Relaxed structures from a DFT study of the hcp Ru(0001) / 45.6 O atoms per nm² / hcp Ru(0001) junction

They can include metastable forms and reference structures, such as a clean host or a free molecule. Learned potentials proposed many of the starting structures, and made any amorphous part.

The stack (O26Ru102), relaxed in r2SCAN under constraints:
128
Lattice="8.1131 0 0 -4.0565 7.0261 0 0 0 41" pbc="T T F"
Ru 0 1.561 6.5
Ru 2.704 1.561 6.5
Ru 5.409 1.561 6.5
Ru -1.352 3.903 6.5
Ru 1.352 3.903 6.5
Ru 4.057 3.903 6.5
Ru -2.704 6.245 6.5
Ru 0 6.245 6.5
Ru 2.704 6.245 6.5
Ru 0 0 8.631
Ru 2.704 0 8.631
Ru 5.409 0 8.631
Ru -1.352 2.342 8.631
Ru 1.352 2.342 8.631
Ru 4.057 2.342 8.631
Ru -2.704 4.684 8.631
Ru 0 4.684 8.631
Ru 2.704 4.684 8.631
Ru 2.707 1.561 10.736
Ru -1.35 3.907 10.731
Ru -2.702 6.24 10.748
Ru 0.001 1.574 10.754
Ru 5.41 1.573 10.753
Ru 1.345 3.9 10.756
Ru 4.062 3.892 10.755
Ru -0.013 6.247 10.758
Ru 2.704 6.245 10.767
Ru 0.011 0.01 12.887
Ru 2.683 0.029 12.926
Ru 5.391 0.007 12.889
Ru -1.342 2.341 12.906
Ru 1.391 2.325 12.916
Ru 4.031 2.311 12.933
Ru 0.001 4.691 12.904
Ru 2.703 4.652 12.898
Ru 5.389 4.678 12.903
Ru -1.363 3.916 14.948
Ru 2.636 6.2 14.88
Ru 5.521 1.53 15.005
Ru -0.055 1.552 15.007
Ru 4.076 3.949 15.041
Ru 1.332 3.983 15.022
Ru -2.812 6.17 14.994
Ru 0.013 6.204 15.028
Ru 2.727 1.531 15.127
O 1.288 2.406 16.198
O 4.261 2.375 16.296
O -1.473 6.813 16.348
O 1.372 5.623 16.464
O 6.881 1.087 16.653
O 4.202 5.329 16.659
O -1.441 4.05 16.889
Ru 2.709 6.341 17.782
Ru -2.305 5.503 17.901
Ru 6.203 2.462 17.95
O -3.659 6.837 18.634
O 5.599 0.698 18.703
O -0.245 2.753 18.85
O 5.129 3.892 18.816
O 2.228 4.726 18.853
O -0.651 5.794 18.921
O 2.841 1.826 18.997
Ru 0.923 1.381 19.636
Ru 4.054 0.415 19.817
Ru 3.458 3.559 19.82
Ru 0.409 4.405 19.828
O 2.173 0.177 20.723
O 7.308 0.999 20.795
O 1.689 3.055 20.798
O 1.087 6.048 20.787
O -1.178 4.064 20.924
O 4.573 2.134 20.965
O 3.969 5.053 20.961
Ru -2.306 5.437 21.732
Ru 2.73 6.461 21.818
Ru 6.353 2.307 21.959
Ru 1.523 1.529 22.106
Ru 3.966 0.949 22.462
O -3.478 6.792 22.633
O -0.726 6.162 22.691
O 0.076 2.688 22.892
O 5.429 3.881 22.928
O 2.36 4.943 23.301
Ru 2.462 1.712 24.527
Ru 0.938 4.016 24.499
Ru 3.814 4.09 24.51
Ru 2.336 6.509 24.527
Ru 5.075 1.729 24.637
Ru -0.397 1.783 24.601
Ru -0.418 6.4 24.603
Ru -3.079 6.497 24.627
Ru -1.749 4.089 24.707
Ru 1.026 2.542 26.646
Ru 2.358 4.866 26.628
Ru 2.373 0.216 26.671
Ru 5.082 0.194 26.669
Ru 7.753 0.184 26.666
Ru 6.441 2.539 26.727
Ru 3.719 2.565 26.663
Ru -0.298 4.864 26.683
Ru 5.058 4.892 26.683
Ru -0.321 1.753 28.81
Ru 2.38 1.764 28.822
Ru 5.073 1.76 28.809
Ru -1.684 4.116 28.818
Ru 1.026 4.1 28.821
Ru 3.717 4.112 28.82
Ru -0.333 6.443 28.819
Ru 2.372 6.437 28.808
Ru -3.037 6.452 28.836
Ru 2.374 0.201 30.944
Ru 5.078 0.201 30.944
Ru 7.782 0.201 30.944
Ru 1.022 2.543 30.944
Ru 3.726 2.543 30.944
Ru 6.43 2.543 30.944
Ru -0.331 4.885 30.944
Ru 2.374 4.885 30.944
Ru 5.078 4.885 30.944
Ru -0.331 1.762 33.075
Ru 2.374 1.762 33.075
Ru 5.078 1.762 33.075
Ru -1.683 4.104 33.075
Ru 1.022 4.104 33.075
Ru 3.726 4.104 33.075
Ru -3.035 6.446 33.075
Ru -0.331 6.446 33.075
Ru 2.374 6.446 33.075

The stack (O26Ru102), relaxed in r2SCAN under constraints:
128
Lattice="8.1131 0 0 -4.0565 7.0261 0 0 0 41" pbc="T T F"
Ru 0 1.561 6.5
Ru 2.704 1.561 6.5
Ru 5.409 1.561 6.5
Ru -1.352 3.903 6.5
Ru 1.352 3.903 6.5
Ru 4.057 3.903 6.5
Ru -2.704 6.245 6.5
Ru 0 6.245 6.5
Ru 2.704 6.245 6.5
Ru 0 0 8.631
Ru 2.704 0 8.631
Ru 5.409 0 8.631
Ru -1.352 2.342 8.631
Ru 1.352 2.342 8.631
Ru 4.057 2.342 8.631
Ru -2.704 4.684 8.631
Ru 0 4.684 8.631
Ru 2.704 4.684 8.631
Ru 2.706 1.561 10.737
Ru -1.349 3.907 10.731
Ru -2.702 6.24 10.747
Ru 0 1.575 10.754
Ru 5.41 1.574 10.754
Ru 1.345 3.902 10.755
Ru 4.062 3.893 10.756
Ru -0.012 6.247 10.757
Ru 2.704 6.247 10.767
Ru 0.012 0.008 12.886
Ru 2.682 0.026 12.925
Ru 5.39 0.009 12.89
Ru -1.343 2.342 12.908
Ru 1.389 2.327 12.915
Ru 4.031 2.31 12.93
Ru 0 4.693 12.906
Ru 2.702 4.655 12.897
Ru 5.392 4.678 12.906
Ru 2.632 6.202 14.883
Ru 5.515 1.533 15.006
Ru -0.056 1.553 15.004
Ru -1.362 3.91 14.955
Ru 1.332 3.987 15.023
Ru 4.07 3.954 15.034
Ru -2.809 6.166 14.997
Ru 0.016 6.204 15.032
Ru 2.717 1.528 15.117
O 1.286 2.409 16.192
O 4.217 2.372 16.26
O -1.468 6.805 16.351
O 1.391 5.641 16.469
O 6.905 1.102 16.664
O 4.205 5.324 16.659
O -1.408 4.014 16.908
Ru 2.756 6.37 17.781
Ru -2.293 5.485 17.888
Ru 6.311 2.443 18.022
O 5.624 0.688 18.698
O -3.6 6.846 18.658
O 5.138 3.851 18.813
O -0.138 2.693 18.915
O 2.194 4.762 18.879
O -0.649 5.74 18.884
O 2.808 1.785 18.982
Ru 4.009 0.384 19.701
Ru 0.998 1.305 19.807
Ru 3.424 3.555 19.758
Ru 0.418 4.381 19.845
O 4.025 5.268 20.712
O 2.291 0.107 20.806
O 1.671 2.966 20.829
O 7.476 1.016 20.893
O -1.157 4.041 20.931
O 0.987 6.114 20.868
O 4.649 1.926 21.085
Ru -2.387 5.443 21.705
Ru 2.755 6.424 21.778
Ru 6.479 2.331 21.901
Ru 3.249 3.019 22.249
Ru 4.202 0.379 22.352
O 5.15 3.786 22.652
O 2.372 4.687 22.675
O -3.628 6.595 22.699
O -0.752 5.732 22.914
O -0.027 2.761 23.243
Ru 1.509 2.008 24.437
Ru 6.803 1.967 24.526
Ru 0.043 4.44 24.46
Ru 1.494 6.722 24.531
Ru -1.233 6.766 24.547
Ru 4.175 2.005 24.56
Ru 5.434 4.293 24.608
Ru 2.813 4.394 24.566
Ru 4.2 6.679 24.6
Ru 4.16 0.446 26.636
Ru 1.454 0.493 26.606
Ru 6.857 0.454 26.637
Ru 0.122 2.807 26.622
Ru 2.79 2.782 26.612
Ru 5.523 2.78 26.625
Ru -1.253 5.125 26.619
Ru 1.429 5.135 26.59
Ru 4.156 5.143 26.658
Ru 1.449 2.019 28.771
Ru 4.152 2.016 28.754
Ru 6.866 2.012 28.77
Ru 0.095 4.359 28.778
Ru 2.798 4.357 28.774
Ru 5.506 4.356 28.789
Ru -1.257 6.696 28.762
Ru 1.454 6.692 28.765
Ru 4.157 6.7 28.784
Ru 1.452 0.454 30.898
Ru 4.156 0.454 30.898
Ru 6.861 0.454 30.898
Ru 0.1 2.796 30.898
Ru 2.804 2.796 30.898
Ru 5.508 2.796 30.898
Ru -1.252 5.138 30.898
Ru 1.452 5.138 30.898
Ru 4.156 5.138 30.898
Ru 1.452 2.015 33.029
Ru 4.156 2.015 33.029
Ru 6.861 2.015 33.029
Ru 0.1 4.357 33.029
Ru 2.804 4.357 33.029
Ru 5.508 4.357 33.029
Ru -1.252 6.699 33.029
Ru 1.452 6.699 33.029
Ru 4.156 6.699 33.029

The stack (O26Ru102), relaxed in r2SCAN under constraints:
128
Lattice="8.1131 0 0 -4.0565 7.0261 0 0 0 41" pbc="T T F"
Ru 0 1.561 6.5
Ru 2.704 1.561 6.5
Ru 5.409 1.561 6.5
Ru -1.352 3.903 6.5
Ru 1.352 3.903 6.5
Ru 4.057 3.903 6.5
Ru -2.704 6.245 6.5
Ru 0 6.245 6.5
Ru 2.704 6.245 6.5
Ru 0 0 8.631
Ru 2.704 0 8.631
Ru 5.409 0 8.631
Ru -1.352 2.342 8.631
Ru 1.352 2.342 8.631
Ru 4.057 2.342 8.631
Ru -2.704 4.684 8.631
Ru 0 4.684 8.631
Ru 2.704 4.684 8.631
Ru 0.002 1.572 10.748
Ru 5.41 1.562 10.747
Ru -1.349 3.908 10.747
Ru -0.002 6.24 10.746
Ru 2.705 1.557 10.757
Ru 1.342 3.895 10.751
Ru 4.055 3.895 10.773
Ru -2.701 6.246 10.767
Ru 2.695 6.244 10.764
Ru 0.005 0.005 12.877
Ru 2.723 0.015 12.905
Ru 5.387 0.006 12.931
Ru -1.344 2.338 12.886
Ru 1.381 2.318 12.934
Ru 4.04 2.327 12.905
Ru 0.038 4.718 12.929
Ru 2.699 4.669 12.877
Ru 5.391 4.678 12.903
Ru -1.336 3.929 14.911
Ru 5.531 1.543 14.985
Ru -0.042 1.566 14.954
Ru 1.365 3.855 15.005
Ru 4.022 3.949 15.008
Ru -2.73 6.243 14.954
Ru 2.769 6.179 14.96
Ru 2.691 1.581 15.085
Ru 0.096 6.219 15.154
O 4.225 2.403 16.287
O -1.5 6.977 16.316
O 6.765 1.256 16.635
O 3.634 5.325 16.616
O -1.548 4.251 16.876
Ru 0.411 4.543 17.136
Ru 2.197 6.512 17.527
Ru -2.726 5.709 17.64
Ru 5.797 2.607 17.77
O 5.109 0.836 18.447
O -4.011 6.992 18.417
O 4.707 4.043 18.587
O 1.718 4.841 18.571
O -0.54 2.882 18.666
O 2.435 1.937 18.793
O -1.13 5.974 18.801
Ru 0.583 1.472 19.478
Ru 3.084 3.668 19.63
Ru 3.613 0.579 19.667
Ru -0.097 4.579 19.803
O 4.197 2.273 20.497
O 1.22 3.208 20.565
O 0.635 6.214 20.621
O 7.032 1.156 20.682
O 1.817 0.296 20.79
O -1.701 4.264 20.821
O 3.575 5.227 20.774
Ru 5.758 2.541 21.578
Ru 2.269 6.463 21.653
Ru 0.661 1.687 21.839
Ru -2.823 5.584 21.777
O 5.405 0.878 22.618
O -0.741 2.792 22.705
O 4.749 3.779 22.704
O 4.062 7.007 22.66
O 2.228 2.021 22.947
O 1.679 5.115 22.973
O -1.292 6.085 23.24
Ru 2.831 0.745 24.456
Ru 0.246 5.355 24.47
Ru 0.099 0.557 24.634
Ru 5.581 0.733 24.592
Ru -1.091 2.963 24.621
Ru 1.586 2.993 24.567
Ru 4.297 3.076 24.56
Ru -2.547 5.3 24.579
Ru 2.805 5.353 24.63
Ru 1.524 1.442 26.618
Ru 4.201 1.449 26.616
Ru 6.934 1.447 26.681
Ru 0.179 3.825 26.651
Ru 2.877 3.789 26.652
Ru 5.595 3.787 26.651
Ru -1.184 6.137 26.664
Ru 4.25 6.112 26.681
Ru 1.501 6.153 26.653
Ru 0.17 0.667 28.817
Ru 2.875 0.675 28.79
Ru 5.572 0.681 28.809
Ru -1.172 3.007 28.811
Ru 1.523 3.008 28.781
Ru 4.228 3.008 28.785
Ru -2.527 5.348 28.807
Ru 0.169 5.359 28.787
Ru 2.873 5.354 28.787
Ru 1.522 1.451 30.926
Ru 4.227 1.451 30.926
Ru 6.931 1.451 30.926
Ru 0.17 3.793 30.926
Ru 2.875 3.793 30.926
Ru 5.579 3.793 30.926
Ru -1.182 6.135 30.926
Ru 1.522 6.135 30.926
Ru 4.227 6.135 30.926
Ru 0.17 0.67 33.057
Ru 2.875 0.67 33.057
Ru 5.579 0.67 33.057
Ru -1.182 3.012 33.057
Ru 1.522 3.012 33.057
Ru 4.227 3.012 33.057
Ru -2.534 5.354 33.057
Ru 0.17 5.354 33.057
Ru 2.875 5.354 33.057

The stack (O26Ru101), relaxed in r2SCAN under constraints:
127
Lattice="8.1131 0 0 -4.0565 7.0261 0 0 0 41" pbc="T T F"
Ru 0 1.561 6.5
Ru 2.704 1.561 6.5
Ru 5.409 1.561 6.5
Ru -1.352 3.903 6.5
Ru 1.352 3.903 6.5
Ru 4.057 3.903 6.5
Ru -2.704 6.245 6.5
Ru 0 6.245 6.5
Ru 2.704 6.245 6.5
Ru 0 0 8.631
Ru 2.704 0 8.631
Ru 5.409 0 8.631
Ru -1.352 2.342 8.631
Ru 1.352 2.342 8.631
Ru 4.057 2.342 8.631
Ru -2.704 4.684 8.631
Ru 0 4.684 8.631
Ru 2.704 4.684 8.631
Ru 5.411 1.562 10.726
Ru -2.696 6.244 10.74
Ru -0.002 1.557 10.756
Ru 2.711 1.551 10.751
Ru -1.361 3.9 10.758
Ru 1.359 3.897 10.777
Ru 4.059 3.898 10.751
Ru 0.005 6.25 10.754
Ru 2.706 6.251 10.751
Ru -1.35 2.342 12.886
Ru 1.362 2.318 12.918
Ru 4.036 2.341 12.9
Ru -2.719 4.722 12.898
Ru -0.002 4.673 12.895
Ru 2.722 4.678 12.904
Ru -4.018 7.007 12.897
Ru -1.37 6.995 12.931
Ru 1.37 7.008 12.898
Ru 5.387 1.57 14.917
Ru -0.019 1.63 15.013
Ru 2.753 1.587 15.024
Ru 1.342 3.806 14.992
Ru 3.977 3.818 15.014
Ru -1.37 3.853 14.995
Ru 0.12 6.202 14.996
Ru 2.652 6.218 15.009
Ru -2.687 6.236 15.12
O 8.043 0.064 16.193
O 2.952 0.063 16.325
O 5.26 4.493 16.334
O -0.063 3.264 16.408
O 1.448 5.775 16.633
O 5.298 1.728 16.852
Ru 4.193 3.194 17.637
Ru 4.687 0.136 17.826
Ru 1.243 3.987 17.755
O -0.048 5.382 18.507
O 3.524 1.58 18.566
O 2.969 4.492 18.552
O 6.332 0.381 18.813
O 0.678 2.388 18.757
O 5.855 3.483 18.799
O -2.8 6.498 18.896
Ru 1.925 1.207 19.689
Ru -1.185 2.078 19.709
Ru -1.577 5.12 19.651
Ru 3.455 6.032 19.653
O -0.986 6.8 20.492
O -0.518 3.716 20.607
O 1.676 5.64 20.571
O 0.129 0.715 20.702
O 5.308 1.817 20.764
O 2.488 2.777 20.757
O 4.827 4.941 20.873
Ru 4.678 0.059 21.501
Ru 1.152 4.022 21.573
Ru 4.206 3.144 21.737
Ru 3.923 6.344 22.176
O 2.974 4.6 22.541
O 0.2 5.45 22.532
O 6.311 0.337 22.586
O 3.611 1.33 22.558
O 0.521 2.538 22.93
O 5.735 3.752 23.143
Ru 0.447 0.761 24.335
Ru -2.336 5.473 24.295
Ru 3.171 0.732 24.402
Ru -0.884 3.015 24.38
Ru 3.051 5.302 24.444
Ru 5.871 0.629 24.472
Ru 1.696 3.027 24.493
Ru 4.455 2.974 24.459
Ru 0.396 5.411 24.483
Ru 4.488 6.168 26.448
Ru 1.782 1.466 26.505
Ru 4.48 1.468 26.527
Ru 7.185 1.486 26.483
Ru 0.402 3.827 26.525
Ru 3.146 3.809 26.537
Ru 5.813 3.849 26.509
Ru -0.974 6.161 26.48
Ru 1.779 6.153 26.533
Ru 0.421 0.69 28.626
Ru -0.938 3.04 28.633
Ru 1.771 3.035 28.64
Ru 3.126 0.689 28.654
Ru 5.835 0.689 28.67
Ru 4.488 3.031 28.666
Ru -2.289 5.39 28.658
Ru 0.414 5.385 28.665
Ru 3.128 5.381 28.67
Ru 1.773 1.475 30.78
Ru 4.477 1.475 30.78
Ru 7.182 1.475 30.78
Ru 0.421 3.817 30.78
Ru 3.125 3.817 30.78
Ru 5.829 3.817 30.78
Ru -0.931 6.159 30.78
Ru 1.773 6.159 30.78
Ru 4.477 6.159 30.78
Ru 0.421 0.694 32.911
Ru 3.125 0.694 32.911
Ru 5.829 0.694 32.911
Ru -0.931 3.036 32.911
Ru 1.773 3.036 32.911
Ru 4.477 3.036 32.911
Ru -2.284 5.378 32.911
Ru 0.421 5.378 32.911
Ru 3.125 5.378 32.911

The stack (O26Ru103), relaxed in r2SCAN under constraints:
129
Lattice="8.1131 0 0 -4.0565 7.0261 0 0 0 41" pbc="T T F"
Ru 0 1.561 6.5
Ru 2.704 1.561 6.5
Ru 5.409 1.561 6.5
Ru -1.352 3.903 6.5
Ru 1.352 3.903 6.5
Ru 4.057 3.903 6.5
Ru -2.704 6.245 6.5
Ru 0 6.245 6.5
Ru 2.704 6.245 6.5
Ru 0 0 8.631
Ru 2.704 0 8.631
Ru 5.409 0 8.631
Ru -1.352 2.342 8.631
Ru 1.352 2.342 8.631
Ru 4.057 2.342 8.631
Ru -2.704 4.684 8.631
Ru 0 4.684 8.631
Ru 2.704 4.684 8.631
Ru -0.001 1.564 10.741
Ru -1.345 3.899 10.739
Ru -2.698 6.239 10.743
Ru 2.696 1.567 10.758
Ru 5.404 1.571 10.752
Ru 1.347 3.896 10.787
Ru 4.055 3.897 10.759
Ru -0.001 6.249 10.765
Ru 2.707 6.248 10.772
Ru 0.024 0.011 12.883
Ru 2.705 0.004 12.897
Ru 5.393 0.015 12.885
Ru -1.343 2.345 12.885
Ru 1.354 2.331 12.936
Ru 4.014 2.334 12.931
Ru -2.687 4.688 12.876
Ru 0.02 4.699 12.919
Ru 2.687 4.688 12.909
Ru 5.364 1.637 14.945
Ru -1.33 3.868 14.934
Ru 4.099 3.998 14.928
Ru 2.663 6.273 14.925
Ru -0.106 1.481 14.976
Ru -2.683 6.193 14.96
Ru 0.072 6.218 15.046
Ru 2.657 1.591 15.1
Ru 1.437 3.943 15.145
O -1.387 6.794 16.364
O 1.504 5.616 16.474
O 1.982 2.672 16.623
O 4.261 4.865 16.847
O -0.544 0.975 16.852
O 5.007 1.916 16.858
O -1.16 3.874 16.885
Ru 3.601 3.088 17.633
Ru 3.007 6.232 17.785
Ru -2.032 5.36 17.851
Ru 6.613 2.252 17.966
O -3.362 6.614 18.685
O 6.005 0.527 18.793
O 5.379 3.688 18.815
O 2.494 4.473 18.781
O -0.363 5.627 18.917
O 3.096 1.625 18.951
O 0.096 2.616 18.97
Ru 1.19 1.171 19.704
Ru 4.387 0.224 19.836
Ru 0.674 4.238 19.905
Ru 3.75 3.372 20.035
O 1.398 5.866 20.822
O -1.556 7.016 20.766
O 7.586 0.815 20.862
O 1.964 2.879 20.866
O 4.862 1.946 21.031
O -0.891 3.896 20.995
O 4.252 4.913 21.055
Ru -1.995 5.266 21.795
Ru 3.016 6.301 21.903
Ru 6.642 2.122 22.039
Ru 1.819 1.342 22.154
Ru 4.258 0.759 22.53
O -3.178 6.62 22.704
O -0.424 5.969 22.759
O 0.37 2.492 22.959
O 5.712 3.703 22.99
O 2.643 4.762 23.369
Ru 2.743 1.523 24.596
Ru 1.22 3.83 24.568
Ru 4.095 3.906 24.577
Ru 2.616 6.324 24.597
Ru 5.352 1.543 24.701
Ru -0.116 1.594 24.669
Ru -0.135 6.214 24.675
Ru -2.796 6.313 24.701
Ru -1.467 3.903 24.771
Ru 2.653 0.031 26.741
Ru 5.363 0.009 26.738
Ru 1.307 2.355 26.714
Ru 3.999 2.379 26.728
Ru 2.639 4.679 26.696
Ru 5.34 4.704 26.75
Ru 3.977 7.025 26.735
Ru 6.722 2.354 26.794
Ru -0.018 4.676 26.751
Ru -0.041 1.568 28.878
Ru 2.661 1.578 28.89
Ru 5.354 1.575 28.876
Ru -1.403 3.929 28.886
Ru 1.307 3.915 28.888
Ru 3.999 3.927 28.888
Ru -2.756 6.266 28.904
Ru -0.052 6.257 28.886
Ru 2.653 6.251 28.875
Ru 2.655 0.015 31.012
Ru 5.359 0.015 31.012
Ru 8.063 0.015 31.012
Ru 1.302 2.357 31.012
Ru 4.007 2.357 31.012
Ru 6.711 2.357 31.012
Ru -0.05 4.699 31.012
Ru 2.655 4.699 31.012
Ru 5.359 4.699 31.012
Ru -0.05 1.576 33.143
Ru 2.655 1.576 33.143
Ru 5.359 1.576 33.143
Ru -1.402 3.918 33.143
Ru 1.302 3.918 33.143
Ru 4.007 3.918 33.143
Ru -2.754 6.26 33.143
Ru -0.05 6.26 33.143
Ru 2.655 6.26 33.143

The stack (O26Ru100), relaxed in r2SCAN under constraints:
126
Lattice="8.1131 0 0 -4.0565 7.0261 0 0 0 41" pbc="T T F"
Ru 0 1.561 6.5
Ru 2.704 1.561 6.5
Ru 5.409 1.561 6.5
Ru -1.352 3.903 6.5
Ru 1.352 3.903 6.5
Ru 4.057 3.903 6.5
Ru -2.704 6.245 6.5
Ru 0 6.245 6.5
Ru 2.704 6.245 6.5
Ru 0 0 8.631
Ru 2.704 0 8.631
Ru 5.409 0 8.631
Ru -1.352 2.342 8.631
Ru 1.352 2.342 8.631
Ru 4.057 2.342 8.631
Ru -2.704 4.684 8.631
Ru 0 4.684 8.631
Ru 2.704 4.684 8.631
Ru 5.41 1.564 10.727
Ru -2.697 6.247 10.741
Ru -0.003 1.559 10.756
Ru 2.71 1.553 10.75
Ru -1.362 3.903 10.758
Ru 1.358 3.899 10.778
Ru 4.057 3.9 10.751
Ru 0.004 6.252 10.753
Ru 2.705 6.254 10.751
Ru -1.351 2.347 12.886
Ru 1.359 2.323 12.916
Ru 4.033 2.346 12.899
Ru -2.722 4.726 12.899
Ru -0.005 4.679 12.894
Ru 2.719 4.684 12.903
Ru -4.021 7.012 12.898
Ru -1.371 7 12.931
Ru 1.367 7.012 12.899
Ru 5.383 1.576 14.917
Ru -0.023 1.636 15.014
Ru 2.749 1.594 15.025
Ru 1.334 3.808 15
Ru 3.972 3.825 15.01
Ru -1.372 3.859 14.995
Ru 0.117 6.209 15
Ru 2.647 6.226 15.011
Ru -2.69 6.247 15.119
O 8.041 0.071 16.193
O 2.948 0.073 16.325
O 5.256 4.509 16.323
O -0.061 3.276 16.406
O 1.447 5.807 16.642
O 5.278 1.733 16.851
Ru 4.192 3.217 17.632
Ru 1.28 4.024 17.726
Ru 4.697 0.154 17.854
O 3.538 1.605 18.593
O 2.994 4.517 18.559
O -0.021 5.413 18.55
O 0.728 2.397 18.706
O 5.904 3.5 18.731
O 6.339 0.375 18.818
O -2.767 6.494 18.904
Ru 1.919 1.218 19.691
Ru -1.166 2.097 19.667
Ru -1.582 5.128 19.681
Ru 3.489 6.015 19.705
O 0.047 0.758 20.478
O -0.935 6.856 20.54
O -0.496 3.741 20.563
O 4.721 4.83 20.696
O 1.815 5.616 20.677
O 5.403 1.843 20.806
O 2.465 2.697 20.838
Ru 4.792 0.032 21.509
Ru 1.107 3.993 21.598
Ru 4.217 3.194 21.73
O 0.174 5.476 22.517
O 6.361 0.157 22.826
O 3.966 1.377 22.779
O 0.251 2.674 22.932
O 2.761 4.232 22.957
O 5.559 4.092 23.146
Ru 2.806 5.855 24.293
Ru 5.454 1.027 24.359
Ru 0.195 1.061 24.409
Ru -1.132 3.334 24.372
Ru 1.442 3.356 24.445
Ru -2.563 5.785 24.403
Ru 2.834 1.01 24.461
Ru 4.167 3.401 24.46
Ru 0.099 5.71 24.469
Ru 4.168 6.501 26.443
Ru 1.453 1.821 26.504
Ru 6.856 1.823 26.472
Ru 4.145 1.872 26.538
Ru 0.113 4.17 26.502
Ru 2.836 4.194 26.539
Ru 5.522 4.179 26.524
Ru -1.254 6.516 26.513
Ru 1.476 6.523 26.492
Ru 0.101 1.054 28.632
Ru 5.511 1.055 28.647
Ru -1.242 3.397 28.639
Ru 1.46 3.408 28.648
Ru 2.811 1.05 28.653
Ru 4.166 3.409 28.672
Ru -2.595 5.75 28.656
Ru 0.103 5.745 28.678
Ru 2.807 5.754 28.657
Ru 1.456 1.841 30.778
Ru 4.16 1.841 30.778
Ru 6.865 1.841 30.778
Ru 0.104 4.183 30.778
Ru 2.808 4.183 30.778
Ru 5.513 4.183 30.778
Ru -1.248 6.525 30.778
Ru 1.456 6.525 30.778
Ru 4.16 6.525 30.778
Ru 0.104 1.061 32.909
Ru 2.808 1.061 32.909
Ru 5.513 1.061 32.909
Ru -1.248 3.403 32.909
Ru 1.456 3.403 32.909
Ru 4.16 3.403 32.909
Ru -2.6 5.745 32.909
Ru 0.104 5.745 32.909
Ru 2.808 5.745 32.909

The stack (O26Ru101), relaxed in r2SCAN under constraints:
127
Lattice="8.1131 0 0 -4.0565 7.0261 0 0 0 41" pbc="T T F"
Ru 0 1.561 6.5
Ru 2.704 1.561 6.5
Ru 5.409 1.561 6.5
Ru -1.352 3.903 6.5
Ru 1.352 3.903 6.5
Ru 4.057 3.903 6.5
Ru -2.704 6.245 6.5
Ru 0 6.245 6.5
Ru 2.704 6.245 6.5
Ru 0 0 8.631
Ru 2.704 0 8.631
Ru 5.409 0 8.631
Ru -1.352 2.342 8.631
Ru 1.352 2.342 8.631
Ru 4.057 2.342 8.631
Ru -2.704 4.684 8.631
Ru 0 4.684 8.631
Ru 2.704 4.684 8.631
Ru 0.001 1.57 10.74
Ru 5.404 1.573 10.737
Ru -1.351 3.899 10.729
Ru -2.705 6.234 10.742
Ru 0.002 6.251 10.746
Ru 2.693 1.563 10.75
Ru 1.353 3.901 10.783
Ru 4.058 3.896 10.798
Ru 2.713 6.249 10.765
Ru 0.029 0.007 12.876
Ru 5.396 0 12.864
Ru 1.364 2.347 12.929
Ru 4.01 2.334 12.937
Ru -1.344 2.351 12.858
Ru 0.002 4.711 12.891
Ru 2.705 4.681 12.923
Ru 5.401 4.681 12.919
Ru -1.366 7.018 12.86
Ru 5.429 1.607 14.886
Ru -1.286 3.899 14.923
Ru 2.652 6.322 14.949
Ru -0.092 1.523 14.956
Ru -2.815 6.162 15.003
Ru 0.058 6.244 15.008
Ru 2.634 1.577 15.06
Ru 1.396 3.979 15.122
Ru 4.114 3.766 15.365
O -1.42 6.883 16.287
O 2.53 3.032 16.403
O 1.502 5.71 16.468
O 5.09 2.342 16.655
O 4.483 5.345 16.72
O -0.527 1.193 16.85
O -1.074 4.116 16.877
Ru 3.078 6.434 17.762
Ru 6.58 2.519 17.93
Ru -1.982 5.542 17.91
O 5.978 0.779 18.706
O -3.303 6.855 18.686
O 5.474 3.942 18.85
O 2.556 4.793 18.808
O -0.312 5.898 18.825
O 0.147 2.804 18.894
O 3.205 1.882 19.029
Ru 1.329 1.409 19.735
Ru 4.398 0.495 19.782
Ru 3.766 3.637 19.822
Ru 0.768 4.488 19.753
O 2.544 0.195 20.642
O 1.933 3.137 20.592
O 1.409 6.14 20.738
O -0.304 1.085 20.836
O -0.772 4.207 20.875
O 4.257 5.163 20.93
O 5.025 2.106 21
Ru -2.009 5.605 21.667
Ru 3.037 6.569 21.825
Ru -1.229 2.434 21.901
Ru 4.756 0.777 22.485
O -0.486 6.287 22.712
O -3.271 6.699 22.715
O -2.193 4.004 22.774
O 0.451 2.751 23.127
O 2.284 5.128 23.248
Ru -0.664 1.991 24.543
Ru 0.739 4.311 24.484
Ru 2.183 6.728 24.476
Ru 2.126 2.006 24.583
Ru 4.812 2.079 24.606
Ru 3.536 4.329 24.611
Ru -3.25 6.696 24.647
Ru -0.603 6.704 24.611
Ru -1.965 4.335 24.686
Ru 7.531 0.464 26.642
Ru -0.536 5.144 26.649
Ru 2.138 0.485 26.674
Ru 4.864 0.476 26.655
Ru 0.791 2.822 26.663
Ru 3.467 2.805 26.665
Ru 6.201 2.802 26.7
Ru 4.83 5.149 26.709
Ru 2.131 5.154 26.655
Ru -0.559 2.027 28.808
Ru 2.137 2.029 28.839
Ru 4.842 2.029 28.799
Ru -1.911 4.382 28.822
Ru 0.789 4.374 28.82
Ru 3.49 4.376 28.825
Ru -3.266 6.719 28.833
Ru -0.563 6.714 28.811
Ru 2.14 6.713 28.801
Ru 2.142 0.474 30.945
Ru 4.846 0.474 30.945
Ru 7.55 0.474 30.945
Ru 0.79 2.816 30.945
Ru 3.494 2.816 30.945
Ru 6.198 2.816 30.945
Ru -0.563 5.158 30.945
Ru 2.142 5.158 30.945
Ru 4.846 5.158 30.945
Ru -0.563 2.036 33.076
Ru 2.142 2.036 33.076
Ru 4.846 2.036 33.076
Ru -1.915 4.378 33.076
Ru 0.79 4.378 33.076
Ru 3.494 4.378 33.076
Ru -3.267 6.72 33.076
Ru -0.563 6.72 33.076
Ru 2.142 6.72 33.076
